Relaxed structures: Fm-3m SrO(100) on I4/mmm Ca4Sb2O(001)

8 cells of SrO(100) on 5 of Ca4Sb2O(001), with [010] along [2-10]; the film is strained by +1.6% and +1.6% in the plane and −0.6% along its normal. The learned potential PET-MAD placed the film on the substrate, for up to three pairs of terminations. DFT then relaxed up to 6 Å on each side of the interface, with the rest of the substrate held and the rest of the film rigid, and the same atoms of each slab alone.

The interface (60 Ca, 71 O, 30 Sb and 56 Sr atoms), relaxed in r2SCAN+rVV10:
217
Lattice="4.679 9.358 0 -9.358 4.679 0 0 0 53.76" pbc="T T F"
Ca 0 0 7.04
Ca -4.679 4.679 7.04
Ca 0 4.679 7.04
Ca -4.679 9.357 7.04
Ca 0 9.357 7.04
Sb -2.343 2.341 7.276
Sb -7.022 7.02 7.276
Sb -2.343 7.02 7.276
Sb 2.336 7.02 7.276
Sb -2.343 11.699 7.276
O -4.679 4.677 9.509
O 0 4.677 9.509
O -4.679 9.356 9.509
O 0 9.356 9.509
O 4.679 9.356 9.509
Ca -4.678 2.338 9.566
Ca 0.001 2.338 9.566
Ca -7.02 4.676 9.565
Ca -2.341 4.676 9.565
Ca 2.338 4.676 9.565
Ca -4.678 7.017 9.566
Ca 0.001 7.017 9.566
Ca -2.341 9.355 9.565
Ca 2.338 9.355 9.565
Ca -4.678 11.696 9.566
Sb -2.34 2.34 11.833
Sb -7.018 7.019 11.833
Sb -2.339 7.019 11.833
Sb 2.34 7.019 11.833
Sb -2.34 11.697 11.833
Ca 0 0 12.255
Ca -4.679 4.679 12.255
Ca 0 4.679 12.255
Ca -4.679 9.358 12.255
Ca 0 9.358 12.255
Ca -2.34 2.34 15.009
Ca -7.018 7.019 15.009
Ca -2.339 7.019 15.009
Ca 2.34 7.019 15.009
Ca -2.34 11.697 15.009
Sb 0 0 15.431
Sb -4.679 4.679 15.431
Sb 0 4.679 15.431
Sb -4.679 9.358 15.431
Sb 0 9.358 15.431
Ca -4.679 2.339 17.695
O -2.34 2.34 17.695
Ca 0 2.34 17.695
Ca -7.018 4.679 17.695
Ca -2.34 4.679 17.695
Ca 2.339 4.679 17.695
O -7.018 7.019 17.695
Ca -4.679 7.019 17.695
O -2.339 7.019 17.695
Ca 0 7.018 17.695
O 2.34 7.019 17.695
Ca -2.34 9.358 17.695
Ca 2.339 9.358 17.695
Ca -4.679 11.697 17.695
O -2.34 11.697 17.695
Sb 0 0 19.959
Sb -4.679 4.679 19.959
Sb 0 4.679 19.959
Sb -4.679 9.358 19.959
Sb 0 9.358 19.959
Ca -2.34 2.34 20.381
Ca -7.018 7.019 20.381
Ca -2.339 7.019 20.381
Ca 2.34 7.019 20.381
Ca -2.34 11.697 20.381
Ca 0 0 23.135
Ca -4.679 4.679 23.135
Ca 0 4.679 23.135
Ca -4.679 9.358 23.135
Ca 0 9.358 23.135
Sb -2.34 2.34 23.557
Sb -7.018 7.019 23.557
Sb -2.339 7.019 23.557
Sb 2.34 7.019 23.557
Sb -2.34 11.697 23.557
O -4.698 4.692 25.639
O -4.659 9.345 25.634
O 4.666 9.339 25.637
O 0.013 9.378 25.635
Ca -4.666 2.355 25.749
Ca -7.034 4.692 25.749
Ca -2.324 9.346 25.748
Ca -4.691 11.682 25.749
Ca -0.011 2.278 25.807
Ca -2.401 4.69 25.808
Ca -4.679 7.019 25.843
Ca 0.012 7.081 25.807
Ca -6.956 9.347 25.807
Ca 2.34 9.358 25.843
O 0.001 4.679 25.885
Sb -2.339 11.698 27.939
Ca 0.002 4.68 28.133
Sb -2.339 2.381 28.157
Sb -7.059 7.019 28.156
Sb -2.297 7.02 28.156
Sb 2.341 6.978 28.156
Ca -5.081 4.681 28.788
Ca -4.273 9.358 28.795
Ca 0.002 9.764 28.793
Ca -4.679 13.634 28.79
O -5.551 4.612 31.071
O -3.807 9.427 31.074
O -0.067 10.234 31.074
O -4.61 13.169 31.072
Sr -2.339 11.704 31.216
Sr -3.259 3.49 31.381
Sr -8.168 6.106 31.38
Sr -4.676 7.017 31.377
Sr -1.191 7.941 31.382
Sr 2.341 9.362 31.377
Sr -6.103 10.55 31.38
Sr -0.002 4.683 31.622
O -1.059 2.356 31.684
O -2.33 5.742 31.684
O 1.057 7.008 31.683
O -7.037 8.305 31.683
O -2.34 11.701 33.799
O -3.557 3.43 33.939
Sr -5.811 4.655 33.886
O -8.106 5.805 33.938
O -4.68 7.021 33.916
O -1.253 8.239 33.938
Sr -3.549 9.389 33.883
O 2.34 9.361 33.916
Sr -0.028 10.492 33.884
O -5.802 10.614 33.938
Sr -4.652 12.909 33.884
Sr -1.169 2.316 34.033
O -0.002 4.683 34.041
Sr -2.367 5.851 34.033
Sr 1.168 7.049 34.032
Sr -6.992 8.193 34.032
O -1.17 2.343 36.512
Sr -3.51 3.512 36.512
O -5.849 4.682 36.512
Sr -0.001 4.682 36.512
Sr -8.189 5.852 36.512
O -2.34 5.852 36.512
Sr -4.68 7.022 36.512
O 1.169 7.022 36.512
O -7.019 8.191 36.512
Sr -1.17 8.191 36.512
O -3.51 9.361 36.512
Sr 2.339 9.361 36.512
Sr -5.849 10.531 36.512
O -0.001 10.531 36.512
Sr -2.34 11.701 36.512
O -4.68 12.87 36.512
Sr -1.17 2.343 39.072
O -3.51 3.512 39.072
Sr -5.849 4.682 39.072
O -0.001 4.682 39.072
O -8.189 5.852 39.072
Sr -2.34 5.852 39.072
O -4.68 7.022 39.072
Sr 1.169 7.022 39.072
Sr -7.019 8.191 39.072
O -1.17 8.191 39.072
Sr -3.51 9.361 39.072
O 2.339 9.361 39.072
O -5.849 10.531 39.072
Sr -0.001 10.531 39.072
O -2.34 11.701 39.072
Sr -4.68 12.87 39.072
O -1.17 2.343 41.631
Sr -3.51 3.512 41.631
O -5.849 4.682 41.631
Sr -0.001 4.682 41.631
Sr -8.189 5.852 41.631
O -2.34 5.852 41.631
Sr -4.68 7.022 41.631
O 1.169 7.022 41.631
O -7.019 8.191 41.631
Sr -1.17 8.191 41.631
O -3.51 9.361 41.631
Sr 2.339 9.361 41.631
Sr -5.849 10.531 41.631
O -0.001 10.531 41.631
Sr -2.34 11.701 41.631
O -4.68 12.87 41.631
Sr -1.169 2.344 44.191
O -3.514 3.512 44.194
Sr -5.848 4.684 44.191
O -0.004 4.682 44.194
O -8.193 5.851 44.194
Sr -2.339 5.854 44.191
O -4.683 7.021 44.194
Sr 1.17 7.023 44.191
Sr -7.018 8.193 44.191
O -1.174 8.191 44.194
Sr -3.509 9.363 44.191
O 2.335 9.361 44.194
O -5.853 10.53 44.194
Sr 0 10.533 44.191
O -2.344 11.7 44.194
Sr -4.679 12.872 44.191
O -1.172 2.336 46.654
Sr -3.511 3.511 46.715
O -5.851 4.675 46.654
Sr -0.002 4.681 46.715
O -2.342 5.845 46.654
Sr -8.19 5.851 46.715
Sr -4.681 7.021 46.715
O 1.167 7.014 46.654
O -7.021 8.184 46.654
Sr -1.172 8.19 46.715
O -3.512 9.354 46.654
Sr 2.337 9.36 46.715
Sr -5.851 10.53 46.715
O -0.002 10.524 46.654
Sr -2.342 11.7 46.715
O -4.681 12.863 46.654

The strained slab of Fm-3m SrO(100) alone (56 O and 56 Sr atoms), relaxed in r2SCAN+rVV10:
112
Lattice="4.679 9.358 0 -9.358 4.679 0 0 0 28.8" pbc="T T F"
O -1.167 2.34 6.822
Sr -3.507 3.513 6.768
O -5.846 4.68 6.822
Sr 0.002 4.683 6.768
O -2.337 5.849 6.822
Sr -8.186 5.853 6.768
Sr -4.677 7.022 6.768
O 1.172 7.019 6.822
O -7.016 8.189 6.822
Sr -1.167 8.192 6.768
O -3.507 9.359 6.822
Sr 2.342 9.362 6.768
Sr -5.846 10.531 6.768
O 0.002 10.528 6.822
Sr -2.337 11.701 6.768
O -4.677 12.868 6.822
Sr -1.167 2.343 9.29
O -3.507 3.513 9.265
Sr -5.846 4.683 9.29
O 0.002 4.683 9.265
O -8.186 5.852 9.265
Sr -2.337 5.852 9.29
O -4.677 7.022 9.265
Sr 1.172 7.022 9.29
Sr -7.016 8.192 9.29
O -1.167 8.192 9.265
Sr -3.507 9.362 9.29
O 2.342 9.361 9.265
O -5.846 10.531 9.265
Sr 0.002 10.531 9.29
O -2.337 11.701 9.265
Sr -4.677 12.871 9.29
O -1.167 2.344 11.841
Sr -3.506 3.513 11.841
O -5.846 4.683 11.841
Sr 0.003 4.683 11.841
Sr -8.185 5.853 11.841
O -2.336 5.853 11.841
Sr -4.676 7.022 11.841
O 1.173 7.022 11.841
O -7.015 8.192 11.841
Sr -1.167 8.192 11.841
O -3.506 9.362 11.841
Sr 2.343 9.362 11.841
Sr -5.846 10.532 11.841
O 0.003 10.532 11.841
Sr -2.336 11.701 11.841
O -4.676 12.871 11.841
Sr -1.167 2.344 14.4
O -3.506 3.513 14.4
Sr -5.846 4.683 14.4
O 0.003 4.683 14.4
O -8.185 5.853 14.4
Sr -2.336 5.853 14.4
O -4.676 7.022 14.4
Sr 1.173 7.022 14.4
Sr -7.015 8.192 14.4
O -1.167 8.192 14.4
Sr -3.506 9.362 14.4
O 2.343 9.362 14.4
O -5.846 10.532 14.4
Sr 0.003 10.532 14.4
O -2.336 11.701 14.4
Sr -4.676 12.871 14.4
O -1.167 2.344 16.96
Sr -3.506 3.513 16.96
O -5.846 4.683 16.96
Sr 0.003 4.683 16.96
Sr -8.185 5.853 16.96
O -2.336 5.853 16.96
Sr -4.676 7.022 16.96
O 1.173 7.022 16.96
O -7.015 8.192 16.96
Sr -1.167 8.192 16.96
O -3.506 9.362 16.96
Sr 2.343 9.362 16.96
Sr -5.846 10.532 16.96
O 0.003 10.532 16.96
Sr -2.336 11.701 16.96
O -4.676 12.871 16.96
Sr -1.166 2.345 19.52
O -3.51 3.513 19.523
Sr -5.845 4.685 19.52
O 0 4.683 19.523
O -8.189 5.852 19.523
Sr -2.335 5.854 19.52
O -4.679 7.022 19.523
Sr 1.174 7.024 19.52
Sr -7.014 8.194 19.52
O -1.17 8.192 19.523
Sr -3.505 9.364 19.52
O 2.339 9.361 19.523
O -5.849 10.531 19.523
Sr 0.004 10.534 19.52
O -2.34 11.701 19.523
Sr -4.675 12.873 19.52
O -1.168 2.336 21.983
Sr -3.507 3.512 22.043
O -5.847 4.676 21.983
Sr 0.002 4.682 22.043
O -2.338 5.846 21.983
Sr -8.187 5.852 22.043
Sr -4.677 7.022 22.043
O 1.171 7.015 21.983
O -7.017 8.185 21.983
Sr -1.168 8.191 22.043
O -3.508 9.355 21.983
Sr 2.341 9.361 22.043
Sr -5.847 10.531 22.043
O 0.001 10.525 21.983
Sr -2.338 11.701 22.043
O -4.677 12.864 21.983
